Relaxed structures from a DFT study of Sn on P's site at the intrinsic stacking fault on (111) in AlP (F-43m)

They can include metastable forms, forms that only their symmetry keeps from distorting, and reference structures, such as a clean host or a free molecule. Many lattices were held, and may come from another functional. Learned potentials proposed many of the starting structures, and made any amorphous part.

A periodic cell with the fault and a point defect at one site (96 Al, 95 P and 1 Sn atoms, charge -1), relaxed in r2SCAN:
192
Lattice="11.6084 -6.7021 0 0 13.4042 0 0 0 25.2968" pbc="T T T"
P 9.672 -3.352 2.349
P 5.794 -3.346 2.347
P 3.87 0.001 2.349
P 9.675 3.349 2.349
P 1.937 3.35 2.349
P 5.814 3.356 2.347
P 0 6.69 2.346
P 7.738 6.703 2.349
P 1.933 10.051 2.349
P 0 0 2.351
P 7.739 -0.001 2.36
P 3.87 6.702 2.36
Al 7.728 -4.462 3.129
Al 1.936 -1.118 3.141
Al 5.801 -1.115 3.149
Al 9.673 -1.121 3.149
Al 0 2.236 3.141
Al 3.88 2.24 3.129
Al 7.742 2.235 3.149
Al 1.935 5.581 3.149
Al 5.807 5.587 3.149
Al 9.672 5.584 3.141
Al 0 8.923 3.128
Al 3.866 8.937 3.149
P 7.717 -4.456 5.484
P 11.607 -4.468 5.501
P 1.933 -1.116 5.501
P 5.798 -1.113 5.516
P 9.672 -1.123 5.516
P 3.89 2.246 5.484
P 7.744 2.236 5.516
P 1.935 5.579 5.516
P 5.809 5.589 5.516
P 9.672 5.585 5.501
P -0.001 8.912 5.483
P 3.863 8.939 5.516
Al 9.648 -5.571 6.267
Al 3.861 -2.229 6.313
Al 7.732 -2.234 6.306
Al 1.958 1.132 6.267
Al 5.806 1.122 6.307
Al 9.676 1.111 6.306
Al 11.607 4.44 6.267
Al 0 4.461 6.313
Al 3.875 4.468 6.307
Al 7.745 4.472 6.314
Al 1.931 7.814 6.306
Al 5.8 7.825 6.307
P 9.644 -5.568 8.605
P 1.962 1.135 8.605
P 11.607 4.436 8.605
P 3.859 -2.228 8.681
P 7.733 -2.235 8.672
P 5.805 1.122 8.672
P 9.677 1.113 8.672
P 0 4.459 8.681
P 3.874 4.467 8.672
P 7.747 4.473 8.682
P 1.931 7.816 8.672
P 5.802 7.825 8.672
Al -0.001 0.001 9.302
Al 9.666 -3.363 9.476
Al 5.795 -3.346 9.477
Al 3.861 0.013 9.476
Al 7.738 0 9.466
Al 1.941 3.339 9.476
Al 5.812 3.355 9.478
Al 9.687 3.351 9.476
Al 0 6.694 9.477
Al 3.869 6.703 9.466
Al 7.745 6.715 9.476
Al 1.919 10.054 9.476
Sn 0.001 0 11.839
P 7.739 -0.001 11.838
P 3.869 6.702 11.838
P 5.787 -3.342 11.855
P 9.629 -3.3 11.852
P 3.935 0.013 11.852
P 9.651 3.286 11.852
P 1.98 3.403 11.852
P 5.82 3.36 11.855
P 0 6.684 11.854
P 7.672 6.716 11.852
P 1.955 9.989 11.852
Al 3.848 -2.222 12.64
Al 7.712 -2.209 12.639
Al 5.84 1.126 12.639
Al 9.664 1.08 12.639
Al 0 4.445 12.639
Al 3.897 4.494 12.639
Al 7.759 4.48 12.64
Al 1.944 7.783 12.639
Al 5.768 7.829 12.639
Al 9.546 -5.511 12.696
Al 2.062 1.192 12.697
Al -0.001 11.022 12.696
P 3.859 -2.228 15.027
P 7.73 -2.229 15.024
P 5.814 1.121 15.024
P 9.674 1.106 15.024
P 0.001 4.456 15.027
P 3.88 4.473 15.024
P 7.75 4.474 15.027
P 1.936 7.808 15.024
P 5.796 7.823 15.024
P 9.636 -5.563 15.074
P 1.973 1.139 15.074
P 0 11.126 15.074
Al 5.795 -3.346 15.803
Al 9.663 -3.341 15.829
Al 0.001 0 15.754
Al 3.885 0.005 15.829
Al 7.74 -0.001 15.811
Al 9.672 3.335 15.829
Al 1.948 3.361 15.829
Al 5.814 3.356 15.803
Al 0.001 6.691 15.803
Al 3.87 6.702 15.811
Al 7.725 6.707 15.829
Al 1.938 10.037 15.829
P 5.806 -3.353 18.181
P 9.674 -3.341 18.199
P 0.002 0 18.15
P 3.881 -0.005 18.199
P 7.74 -0.001 18.186
P 9.667 3.344 18.199
P 1.938 3.361 18.199
P 5.805 3.35 18.18
P 0.001 6.702 18.18
P 3.871 6.701 18.186
P 7.731 6.697 18.199
P 1.945 10.046 18.199
Al 7.74 -4.469 18.968
Al 1.931 -1.114 18.958
Al 5.811 -1.123 18.976
Al 9.676 -1.111 18.976
Al 0.002 2.227 18.958
Al 3.872 2.234 18.968
Al 7.734 2.231 18.976
Al 1.935 5.592 18.976
Al 5.801 5.58 18.976
Al 9.682 5.588 18.958
Al 0.002 8.935 18.968
Al 3.878 8.933 18.976
P 7.741 -4.469 21.341
P 1.935 -1.117 21.332
P 5.809 -1.12 21.346
P 9.675 -1.115 21.345
P 0.002 2.231 21.332
P 3.872 2.233 21.341
P 7.738 2.232 21.346
P 1.937 5.587 21.345
P 5.804 5.583 21.346
P 9.678 5.586 21.332
P 0.002 8.934 21.341
P 3.874 8.933 21.346
Al 9.677 -5.587 22.122
Al 3.869 -2.234 22.121
Al 7.742 -2.236 22.13
Al 1.936 1.115 22.122
Al 5.805 1.115 22.13
Al 9.675 1.118 22.13
Al 0.002 4.464 22.12
Al 3.87 4.466 22.13
Al 7.744 4.469 22.121
Al 1.937 7.82 22.13
Al 5.808 7.817 22.13
Al 0.002 11.171 22.122
P 9.675 -5.586 24.492
P 3.867 -2.233 24.488
P 7.74 -2.234 24.498
P 1.936 1.116 24.492
P 5.806 1.116 24.498
P 9.675 1.115 24.498
P 0.001 4.463 24.488
P 3.871 4.468 24.498
P 7.744 4.469 24.488
P 1.936 7.817 24.498
P 5.805 7.818 24.498
P 0.001 11.169 24.491
Al 9.675 -3.352 25.281
Al 5.8 -3.349 25.279
Al 0.001 -0.001 25.282
Al 3.87 -0.001 25.281
Al 7.74 -0.001 25.289
Al 1.936 3.35 25.281
Al 5.811 3.353 25.279
Al 9.675 3.351 25.281
Al 0.001 6.695 25.279
Al 3.871 6.701 25.289
Al 7.741 6.701 25.281
Al 1.936 10.053 25.281

A periodic cell with the fault and a point defect at one site (96 Al, 95 P and 1 Sn atoms, charge -1), relaxed in r2SCAN:
192
Lattice="11.6084 -6.7021 0 0 13.4042 0 0 0 25.2968" pbc="T T T"
P 5.803 -3.351 2.354
P 9.675 -3.352 2.362
P 0 0 2.356
P 3.87 0 2.356
P 7.738 0.001 2.354
P 1.935 3.351 2.356
P 5.803 3.35 2.362
P 9.675 3.351 2.354
P -0.001 6.701 2.354
P 3.87 6.701 2.354
P 7.74 6.703 2.354
P 1.935 10.055 2.362
Al 7.737 -4.467 3.144
Al 1.935 -1.115 3.147
Al 5.805 -1.117 3.145
Al 9.672 -1.116 3.144
Al 0.002 2.233 3.147
Al 3.868 2.233 3.147
Al 7.742 2.235 3.144
Al 1.935 5.585 3.144
Al 5.807 5.586 3.144
Al 9.674 5.585 3.145
Al 0 8.934 3.144
Al 3.87 8.933 3.144
P 7.734 -4.465 5.508
P 1.935 -1.117 5.511
P 5.804 -1.117 5.511
P 9.669 -1.114 5.508
P 0 2.234 5.511
P 3.87 2.234 5.511
P 7.744 2.237 5.508
P 1.935 5.585 5.511
P 5.81 5.588 5.508
P 9.674 5.585 5.512
P 0 8.931 5.508
P 3.87 8.93 5.508
Al 9.669 -5.581 6.296
Al 7.738 -2.234 6.307
Al 11.602 -2.231 6.296
Al 1.935 1.117 6.307
Al 5.81 1.121 6.296
Al 9.674 1.117 6.307
Al 3.876 4.47 6.296
Al 7.74 4.468 6.307
Al 1.935 7.818 6.307
Al 5.805 7.819 6.307
Al 0.001 11.164 6.296
Al 3.869 11.163 6.296
P 9.662 -5.579 8.654
P 7.741 -2.235 8.673
P 11.597 -2.226 8.654
P 1.935 1.117 8.666
P 5.817 1.123 8.654
P 9.674 1.117 8.672
P 3.881 4.476 8.654
P 7.737 4.467 8.673
P 1.935 7.821 8.673
P 5.805 7.819 8.672
P -0.001 11.156 8.654
P 3.871 11.156 8.654
Al 3.89 -0.012 9.434
Al 1.935 3.374 9.434
Al 11.589 6.691 9.434
Al 5.806 -3.351 9.472
Al 9.677 -3.353 9.475
Al 7.74 -0.001 9.472
Al 5.801 3.349 9.475
Al 9.673 3.351 9.472
Al 0.001 6.703 9.472
Al 3.869 6.703 9.472
Al 7.739 6.701 9.472
Al 1.935 10.057 9.475
P 5.808 -3.352 11.844
P 3.898 -0.016 11.78
P 7.741 -0.003 11.844
P 9.67 3.35 11.844
P 1.935 3.384 11.78
P 0.001 6.705 11.843
P 3.868 6.705 11.843
P 7.736 6.699 11.844
P 11.581 6.686 11.78
P 9.682 -3.356 11.85
P 5.796 3.346 11.85
P 1.935 10.063 11.85
Al 1.935 1.117 12.485
Al 3.877 -2.222 12.646
Al 7.746 -2.238 12.643
Al 5.798 1.104 12.646
Al 9.674 1.117 12.641
Al 0.014 4.468 12.645
Al 3.856 4.468 12.645
Al 7.733 4.464 12.643
Al 11.601 4.48 12.645
Al 1.935 7.827 12.643
Al 5.804 7.819 12.641
Al 9.681 7.806 12.645
P 7.755 -2.243 15.02
P 11.589 -2.169 15.021
Sn 1.935 1.117 15.025
P 5.87 1.102 15.021
P 9.674 1.117 15.015
P 11.563 4.419 15.021
P 3.89 4.532 15.021
P 7.724 4.459 15.02
P 1.935 7.837 15.019
P 5.805 7.819 15.015
P 9.608 7.804 15.021
P 3.916 11.121 15.021
Al 9.694 -3.362 15.795
Al 7.773 -0.013 15.804
Al 11.603 0.036 15.804
Al 5.785 3.34 15.795
Al 9.646 3.328 15.804
Al 3.876 6.738 15.804
Al 7.706 6.689 15.804
Al 5.833 10.03 15.804
Al 1.935 10.076 15.795
Al 3.998 -0.074 15.867
Al 1.935 3.5 15.867
Al 11.48 6.628 15.867
P 5.816 -3.353 18.183
P 9.679 -3.354 18.172
P 3.913 -0.024 18.238
P 7.747 -0.009 18.183
P 5.8 3.348 18.173
P 9.662 3.349 18.183
P 1.935 3.4 18.238
P 0.004 6.713 18.183
P 3.865 6.714 18.183
P 7.732 6.693 18.183
P 11.566 6.678 18.238
P 1.935 10.059 18.172
Al 1.935 -1.111 18.957
Al 5.828 -1.131 19.007
Al 9.684 -1.119 18.961
Al 0.005 2.232 18.958
Al 3.865 2.232 18.958
Al 7.732 2.227 18.961
Al 11.606 2.244 18.961
Al 1.935 5.612 19.007
Al 5.795 5.583 18.961
Al 9.651 5.572 19.007
Al 3.872 8.946 18.961
Al 7.746 8.929 18.961
P 7.744 -4.472 21.338
P 1.935 -1.118 21.338
P 9.679 -1.119 21.338
P -0.001 2.235 21.338
P 3.871 2.235 21.338
P 7.734 2.23 21.338
P 5.799 5.583 21.338
P -0.001 8.943 21.338
P 3.87 8.942 21.338
P 5.823 -1.128 21.373
P 1.935 5.607 21.373
P 9.655 5.574 21.374
Al 9.676 -5.587 22.128
Al 3.87 -2.231 22.128
Al 7.754 -2.243 22.139
Al 1.935 1.117 22.12
Al 5.802 1.115 22.128
Al 9.674 1.117 22.119
Al 0.003 4.467 22.128
Al 3.867 4.467 22.128
Al 7.724 4.459 22.139
Al 1.935 7.837 22.139
Al 5.804 7.819 22.119
Al 0 11.174 22.128
P 9.674 -5.585 24.5
P 3.869 -2.234 24.5
P 7.747 -2.238 24.508
P 1.935 1.117 24.494
P 5.804 1.117 24.5
P 9.674 1.117 24.492
P 0 4.468 24.5
P 3.87 4.468 24.5
P 7.732 4.464 24.508
P 1.935 7.828 24.507
P 5.804 7.819 24.492
P 0.001 11.17 24.5
Al 5.805 -3.352 25.282
Al 9.679 -3.354 25.292
Al 0.001 0.001 25.283
Al 3.869 0 25.283
Al 7.74 0 25.282
Al 5.799 3.348 25.292
Al 1.935 3.35 25.283
Al 9.674 3.351 25.282
Al 0 6.703 25.282
Al 3.87 6.703 25.282
Al 7.738 6.702 25.282
Al 1.935 10.059 25.292

A periodic cell with the fault and a point defect at one site (96 Al, 95 P and 1 Sn atoms, charge -1), relaxed in r2SCAN:
192
Lattice="11.6084 -6.7021 0 0 13.4042 0 0 0 25.2968" pbc="T T T"
P 9.653 -3.339 2.325
P 0 0 2.345
P 3.87 0 2.344
P 1.935 3.351 2.344
P 5.825 3.363 2.325
P 1.934 10.029 2.325
P 5.799 -3.349 2.355
P 7.735 0.003 2.355
P 9.678 3.353 2.356
P -0.001 6.697 2.355
P 3.87 6.697 2.355
P 7.743 6.706 2.355
Al 7.736 -4.463 3.147
Al 11.584 -4.453 3.112
Al 9.669 -1.117 3.147
Al 3.894 2.248 3.112
Al 7.742 2.239 3.147
Al 5.809 5.586 3.147
Al 0.002 8.932 3.147
Al 3.867 8.932 3.147
Al 1.935 12.259 3.112
Al 5.8 -1.114 3.152
Al 1.935 5.58 3.152
Al 9.679 5.588 3.152
P 7.741 -4.467 5.513
P 11.577 -4.449 5.452
P 5.804 -1.116 5.519
P 9.673 -1.118 5.513
P 7.738 2.235 5.513
P 3.902 2.253 5.452
P 1.935 5.585 5.519
P 5.805 5.584 5.513
P 9.674 5.586 5.519
P 0.002 8.937 5.513
P 3.868 8.937 5.513
P 1.935 12.251 5.452
Al 1.936 1.117 6.139
Al 9.681 -5.583 6.312
Al 3.865 -2.229 6.312
Al 7.74 -2.234 6.312
Al 5.798 1.119 6.312
Al 9.674 1.117 6.3
Al 0.002 4.462 6.313
Al 3.868 4.462 6.313
Al 7.738 4.468 6.313
Al 1.935 7.82 6.312
Al 5.804 7.82 6.3
Al 0.005 11.175 6.313
P 7.752 -2.241 8.683
P 11.582 -2.173 8.682
Sn 1.935 1.117 8.669
P 5.871 1.111 8.682
P 9.674 1.117 8.666
P 11.57 4.415 8.682
P 3.897 4.529 8.682
P 7.727 4.461 8.683
P 1.935 7.834 8.683
P 5.804 7.819 8.666
P 9.608 7.813 8.682
P 3.909 11.117 8.682
Al 9.689 -3.359 9.476
Al 3.999 -0.074 9.521
Al 7.773 -0.007 9.468
Al 11.598 0.034 9.467
Al 5.791 3.343 9.476
Al 9.651 3.326 9.468
Al 1.935 3.5 9.521
Al 11.48 6.628 9.521
Al 3.88 6.736 9.468
Al 7.705 6.695 9.468
Al 5.828 10.028 9.467
Al 1.936 10.07 9.476
P 5.812 -3.356 11.853
P 9.683 -3.356 11.861
P 3.908 -0.022 11.901
P 7.747 -0.004 11.853
P 5.796 3.347 11.861
P 9.667 3.346 11.853
P 1.935 3.395 11.9
P 0 6.711 11.853
P 3.87 6.711 11.853
P 7.732 6.698 11.853
P 11.571 6.681 11.9
P 1.935 10.063 11.861
Al 7.746 -2.238 12.64
Al 1.935 1.117 12.587
Al 9.674 1.117 12.644
Al 7.733 4.464 12.64
Al 1.935 7.827 12.64
Al 5.805 7.819 12.644
Al 11.606 -2.22 12.665
Al 5.818 1.113 12.665
Al 3.873 4.482 12.665
Al 11.598 4.459 12.665
Al 9.661 7.814 12.665
Al 3.881 11.161 12.665
P 9.666 -5.579 15.042
P 7.736 -2.232 15.025
P 11.599 -2.23 15.042
P 1.935 1.117 14.991
P 5.813 1.123 15.042
P 9.674 1.117 15.025
P 3.879 4.472 15.042
P 7.742 4.47 15.024
P 1.935 7.816 15.024
P 5.804 7.819 15.025
P 0.002 11.16 15.042
P 3.869 11.16 15.042
Al 9.666 -3.346 15.82
Al 0.006 0.003 15.794
Al 3.864 0.003 15.793
Al 7.742 0 15.813
Al 11.607 0.003 15.813
Al 1.935 3.345 15.794
Al 9.672 3.348 15.813
Al 5.812 3.356 15.82
Al 3.871 6.705 15.813
Al 7.736 6.702 15.813
Al 1.935 10.044 15.82
Al 5.806 10.05 15.813
P 5.805 -3.352 18.183
P 9.672 -3.35 18.19
P 0.002 0.001 18.17
P 3.867 0.001 18.169
P 7.741 0 18.183
P 1.935 3.348 18.169
P 5.806 3.352 18.19
P 9.673 3.35 18.183
P 0 6.704 18.183
P 3.87 6.704 18.183
P 7.738 6.702 18.183
P 1.935 10.051 18.189
Al 1.935 -1.114 18.962
Al 5.801 -1.115 18.959
Al 9.674 -1.116 18.971
Al 0.002 2.233 18.962
Al 3.867 2.233 18.962
Al 7.74 2.233 18.971
Al 11.607 2.234 18.971
Al 1.935 5.581 18.959
Al 5.804 5.587 18.971
Al 9.677 5.587 18.96
Al 3.871 8.936 18.971
Al 7.738 8.935 18.971
P 7.737 -4.468 21.339
P 1.935 -1.116 21.332
P 5.8 -1.115 21.328
P 9.672 -1.116 21.339
P 0.001 2.234 21.332
P 3.869 2.234 21.332
P 7.741 2.234 21.338
P 1.935 5.581 21.328
P 5.805 5.587 21.339
P 9.678 5.587 21.328
P -0.001 8.935 21.339
P 3.87 8.935 21.338
Al 9.674 -5.585 22.121
Al 3.869 -2.234 22.121
Al 7.733 -2.231 22.119
Al 1.935 1.117 22.123
Al 5.804 1.118 22.121
Al 9.674 1.117 22.13
Al 0 4.468 22.121
Al 3.87 4.467 22.121
Al 7.745 4.471 22.119
Al 1.935 7.813 22.119
Al 5.804 7.819 22.13
Al 0.001 11.171 22.121
P 9.674 -5.583 24.487
P 7.729 -2.228 24.483
P 11.607 -2.235 24.486
P 1.935 1.117 24.489
P 5.805 1.119 24.486
P 9.673 1.117 24.497
P 3.871 4.468 24.486
P 7.75 4.474 24.483
P 1.935 7.807 24.483
P 5.804 7.819 24.497
P 0.001 11.169 24.487
P 3.868 11.169 24.486
Al 5.801 -3.35 25.286
Al 9.663 -3.345 25.266
Al 3.871 -0.001 25.279
Al 7.736 0.002 25.286
Al 1.935 3.353 25.279
Al 5.815 3.357 25.266
Al 9.677 3.353 25.286
Al -0.001 6.699 25.286
Al 3.87 6.699 25.286
Al 7.742 6.705 25.286
Al 11.607 6.701 25.28
Al 1.935 10.041 25.266

A periodic cell with the fault and a point defect at one site (96 Al, 95 P and 1 Sn atoms, charge -1), relaxed in r2SCAN:
192
Lattice="11.6084 -6.7021 0 0 13.4042 0 0 0 25.2968" pbc="T T T"
Al 5.82 -3.359 0.001
Al 5.791 3.343 0.001
Al 0.001 6.719 0.001
P 5.811 -3.355 2.369
P 9.675 -3.352 2.363
P 0.001 0 2.358
P 3.869 0 2.363
P 7.74 0 2.354
P 1.936 3.35 2.363
P 5.798 3.347 2.369
P 9.675 3.351 2.363
P 0.001 6.709 2.37
P 3.87 6.702 2.354
P 7.74 6.703 2.363
P 1.935 10.053 2.363
Al 1.935 -1.117 3.147
Al 5.806 -1.117 3.144
Al 9.673 -1.116 3.144
Al 0.001 2.233 3.147
Al 7.739 2.233 3.144
Al 1.936 5.586 3.144
Al 5.804 5.585 3.144
Al 9.675 5.585 3.147
Al 3.871 8.935 3.144
Al 7.744 -4.47 3.155
Al 3.866 2.232 3.155
Al 0.001 8.94 3.154
P 7.741 -4.469 5.522
P 1.935 -1.117 5.517
P 5.805 -1.116 5.512
P 9.672 -1.118 5.513
P 0.001 2.233 5.517
P 3.869 2.233 5.522
P 7.741 2.233 5.512
P 1.937 5.584 5.513
P 5.804 5.587 5.513
P 9.675 5.585 5.516
P 0.001 8.937 5.522
P 3.869 8.934 5.513
Al 9.675 -5.586 6.308
Al 3.871 -2.235 6.299
Al 7.738 -2.233 6.304
Al 1.934 1.116 6.309
Al 5.807 1.118 6.304
Al 9.674 1.115 6.304
Al 0 4.469 6.299
Al 3.872 4.469 6.304
Al 7.738 4.467 6.299
Al 1.936 7.817 6.304
Al 5.803 7.82 6.304
Al 0.001 11.171 6.308
P 9.674 -5.585 8.673
P 3.872 -2.236 8.663
P 7.736 -2.232 8.669
P 1.936 1.117 8.673
P 5.808 1.118 8.669
P 9.674 1.113 8.669
P 0 4.47 8.663
P 3.873 4.47 8.67
P 7.737 4.466 8.663
P 1.935 7.815 8.669
P 5.801 7.82 8.669
P 0.001 11.169 8.673
Al 5.804 -3.351 9.471
Al 9.674 -3.346 9.461
Al 0 0 9.475
Al 3.875 -0.003 9.461
Al 7.739 0 9.473
Al 9.669 3.348 9.461
Al 1.935 3.356 9.461
Al 5.805 3.351 9.47
Al 0 6.701 9.471
Al 3.87 6.702 9.473
Al 7.734 6.699 9.461
Al 1.94 10.05 9.461
P 5.806 -3.352 11.843
P 9.674 -3.338 11.827
P 0 -0.001 11.842
P 3.882 -0.007 11.826
P 7.739 -0.001 11.844
P 9.662 3.344 11.827
P 1.935 3.364 11.827
P 5.803 3.35 11.843
P 0 6.703 11.843
P 3.87 6.702 11.845
P 7.728 6.695 11.826
P 1.947 10.046 11.826
Al 9.654 -5.574 12.609
Al 3.87 -2.235 12.642
Al 7.739 -2.234 12.643
Al 1.955 1.128 12.61
Al 5.805 1.117 12.643
Al 9.673 1.116 12.643
Al 0 4.468 12.642
Al 3.87 4.468 12.644
Al 7.739 4.468 12.641
Al 1.935 7.819 12.643
Al 5.804 7.818 12.644
Al 0 11.147 12.61
P 9.643 -5.567 14.958
P 3.87 -2.234 15.015
P 7.741 -2.234 15.015
P 1.966 1.135 14.958
P 5.803 1.115 15.015
P 9.673 1.118 15.015
P 0 4.468 15.016
P 3.868 4.468 15.016
P 7.739 4.468 15.015
P 1.936 7.821 15.015
P 5.805 7.817 15.015
P 0 11.134 14.958
Al 0.001 0 15.654
Al 5.806 -3.352 15.807
Al 9.677 -3.357 15.813
Al 3.863 0 15.812
Al 7.739 0 15.805
Al 1.932 3.345 15.812
Al 5.803 3.35 15.808
Al 9.677 3.357 15.812
Al 0 6.704 15.808
Al 3.87 6.702 15.805
Al 7.746 6.701 15.813
Al 1.932 10.059 15.812
P 5.817 -3.358 18.176
P 9.65 -3.29 18.181
Sn 0.001 0 18.185
P 3.935 -0.009 18.181
P 7.74 0 18.172
P 5.793 3.344 18.177
P 9.634 3.299 18.18
P 1.96 3.412 18.181
P 0.001 6.716 18.177
P 3.87 6.702 18.172
P 7.674 6.693 18.181
P 1.976 10.001 18.181
Al 7.753 -4.476 18.96
Al 2.065 -1.192 19.022
Al 5.837 -1.128 18.963
Al 9.667 -1.083 18.963
Al 3.857 2.226 18.96
Al 7.714 2.211 18.963
Al 0.001 2.384 19.023
Al 9.545 5.51 19.022
Al 1.943 5.619 18.964
Al 5.772 5.574 18.963
Al 3.896 8.913 18.963
Al 0.001 8.952 18.96
P 7.745 -4.47 21.336
P 5.812 -1.125 21.342
P 9.678 -1.107 21.343
P 3.866 2.232 21.336
P 7.729 2.232 21.342
P 1.932 5.596 21.343
P 5.798 5.577 21.342
P 0.001 8.94 21.336
P 3.881 8.934 21.342
P 1.977 -1.141 21.395
P 0.001 2.282 21.396
P 9.633 5.561 21.395
Al 9.68 -5.588 22.118
Al 7.749 -2.235 22.121
Al 1.93 1.114 22.118
Al 5.799 1.11 22.121
Al 9.671 1.125 22.121
Al 3.862 4.467 22.121
Al 1.939 7.828 22.121
Al 5.811 7.812 22.121
Al 0.001 11.176 22.118
Al 3.893 -2.247 22.165
Al 0.001 4.494 22.166
Al 7.718 4.455 22.165
P 9.674 -5.585 24.499
P 3.887 -2.244 24.532
P 7.745 -2.236 24.498
P 1.936 1.117 24.499
P 5.801 1.114 24.498
P 9.674 1.122 24.498
P 0.001 4.487 24.532
P 3.865 4.466 24.498
P 7.723 4.458 24.532
P 1.937 7.824 24.498
P 5.81 7.816 24.498
P 0.001 11.169 24.498
Al 9.677 -3.352 25.288
Al 0.001 0 25.281
Al 3.868 -0.002 25.287
Al 7.74 0 25.278
Al 1.934 3.35 25.288
Al 9.674 3.353 25.287
Al 3.871 6.702 25.278
Al 7.742 6.701 25.287
Al 1.936 10.055 25.287

A periodic cell with the fault and a point defect at one site (96 Al, 95 P and 1 Sn atoms, charge -1), relaxed in r2SCAN:
192
Lattice="11.6084 -6.7021 0 0 13.4042 0 0 0 25.2968" pbc="T T T"
P 5.816 -3.357 2.36
P 9.649 -3.289 2.362
Sn 0.001 0 2.361
P 3.936 -0.008 2.362
P 7.739 0.001 2.352
P 5.793 3.346 2.36
P 9.634 3.298 2.362
P 1.961 3.413 2.363
P 0 6.716 2.36
P 3.87 6.703 2.352
P 7.674 6.694 2.362
P 1.975 10.001 2.362
Al 7.753 -4.475 3.142
Al 5.838 -1.126 3.144
Al 9.666 -1.083 3.144
Al 3.857 2.227 3.142
Al 7.714 2.211 3.144
Al 1.943 5.62 3.144
Al 5.772 5.576 3.144
Al 3.895 8.914 3.144
Al 0 8.952 3.142
Al 2.064 -1.191 3.201
Al 0.001 2.384 3.201
Al 9.545 5.511 3.201
P 7.743 -4.469 5.518
P 5.811 -1.124 5.524
P 9.677 -1.106 5.524
P 3.865 2.234 5.519
P 7.728 2.233 5.524
P 1.931 5.597 5.524
P 5.797 5.578 5.524
P 0 8.941 5.519
P 3.88 8.935 5.524
P 1.977 -1.14 5.575
P 0 2.283 5.576
P 9.632 5.562 5.576
Al 9.68 -5.587 6.298
Al 3.892 -2.246 6.346
Al 7.748 -2.234 6.303
Al 1.929 1.115 6.298
Al 5.799 1.111 6.303
Al 9.67 1.126 6.304
Al 0 4.495 6.346
Al 3.861 4.469 6.304
Al 7.717 4.457 6.346
Al 1.938 7.829 6.304
Al 5.81 7.814 6.303
Al 0 11.178 6.298
P 9.673 -5.583 8.679
P 3.887 -2.243 8.712
P 7.744 -2.234 8.68
P 1.935 1.119 8.679
P 5.8 1.115 8.68
P 9.672 1.124 8.68
P 0 4.49 8.712
P 3.864 4.469 8.68
P 7.721 4.459 8.712
P 1.936 7.826 8.68
P 5.808 7.817 8.68
P 0 11.17 8.679
Al 5.818 -3.358 9.485
Al 9.676 -3.35 9.473
Al 0 0.001 9.467
Al 3.867 0 9.473
Al 7.738 0.002 9.469
Al 5.789 3.345 9.485
Al 1.932 3.352 9.474
Al 9.673 3.355 9.474
Al -0.001 6.721 9.485
Al 3.869 6.704 9.469
Al 7.741 6.702 9.473
Al 1.935 10.057 9.473
P -0.001 0.001 11.848
P 7.738 0.002 11.849
P 3.869 6.704 11.849
P 5.81 -3.353 11.861
P 9.673 -3.35 11.852
P 3.868 0.002 11.852
P 5.797 3.349 11.861
P 1.934 3.352 11.852
P 9.674 3.353 11.852
P -0.001 6.711 11.861
P 7.739 6.705 11.852
P 1.933 10.055 11.852
Al 9.674 -5.584 12.642
Al 3.869 -2.233 12.636
Al 7.742 -2.231 12.645
Al 1.933 1.118 12.642
Al 5.803 1.115 12.646
Al 9.67 1.121 12.646
Al -0.001 4.471 12.637
Al 3.865 4.471 12.646
Al 7.737 4.469 12.637
Al 1.937 7.823 12.646
Al 5.804 7.817 12.645
Al -0.001 11.173 12.642
P 9.673 -5.584 15.017
P 3.867 -2.231 15.011
P 7.739 -2.231 15.02
P 1.934 1.118 15.018
P 5.805 1.117 15.02
P 9.672 1.118 15.02
P -0.001 4.467 15.012
P 3.869 4.471 15.021
P 7.74 4.471 15.011
P 1.936 7.82 15.02
P 5.802 7.819 15.02
P -0.001 11.172 15.017
Al 5.8 -3.347 15.799
Al 9.674 -3.349 15.803
Al -0.001 0.001 15.806
Al 3.869 0 15.803
Al 7.738 0.001 15.811
Al 1.933 3.353 15.803
Al 5.808 3.355 15.8
Al 9.672 3.353 15.803
Al -0.001 6.699 15.8
Al 3.869 6.704 15.811
Al 7.738 6.703 15.803
Al 1.935 10.055 15.803
P 5.795 -3.345 18.163
P 9.672 -3.35 18.168
P 0 0.001 18.171
P 3.87 0.002 18.168
P 7.739 0.001 18.178
P 1.936 3.352 18.168
P 5.813 3.357 18.163
P 9.674 3.351 18.168
P 0 6.693 18.164
P 3.869 6.703 18.178
P 7.738 6.704 18.168
P 1.934 10.053 18.168
Al 7.729 -4.462 18.947
Al 3.879 2.24 18.947
Al 0 8.926 18.947
Al 1.936 -1.117 18.961
Al 5.802 -1.115 18.966
Al 9.673 -1.119 18.966
Al 0 2.237 18.961
Al 7.741 2.236 18.967
Al 1.935 5.583 18.967
Al 5.806 5.587 18.966
Al 9.672 5.585 18.961
Al 3.867 8.938 18.966
P 7.72 -4.456 21.303
P 1.935 -1.116 21.322
P 5.801 -1.114 21.332
P 9.673 -1.121 21.332
P 0 2.234 21.323
P 3.889 2.246 21.303
P 7.743 2.236 21.332
P 1.936 5.581 21.332
P 5.808 5.588 21.332
P 9.675 5.586 21.322
P 0 8.914 21.303
P 3.866 8.938 21.332
Al 9.65 -5.571 22.092
Al 3.865 -2.231 22.128
Al 7.735 -2.234 22.124
Al 1.959 1.131 22.092
Al 5.807 1.121 22.124
Al 9.676 1.114 22.124
Al 0 4.463 22.128
Al 3.874 4.468 22.124
Al 7.744 4.471 22.128
Al 1.933 7.816 22.124
Al 5.803 7.823 22.124
Al 0.001 11.143 22.092
P 9.645 -5.568 24.432
P 1.966 1.135 24.432
P 0.001 11.135 24.432
P 3.87 -2.234 24.494
P 7.74 -2.235 24.49
P 5.804 1.118 24.49
P 9.675 1.118 24.49
P 0.001 4.467 24.494
P 3.87 4.468 24.49
P 7.74 4.469 24.494
P 1.935 7.82 24.49
P 5.806 7.82 24.49
Al 0.001 0 25.127
Al 5.805 -3.351 25.287
Al 9.677 -3.357 25.289
Al 3.864 0.001 25.289
Al 7.739 0 25.28
Al 1.933 3.345 25.289
Al 5.805 3.352 25.287
Al 9.678 3.356 25.289
Al 0 6.703 25.287
Al 3.87 6.703 25.28
Al 7.746 6.703 25.289
Al 1.932 10.059 25.289
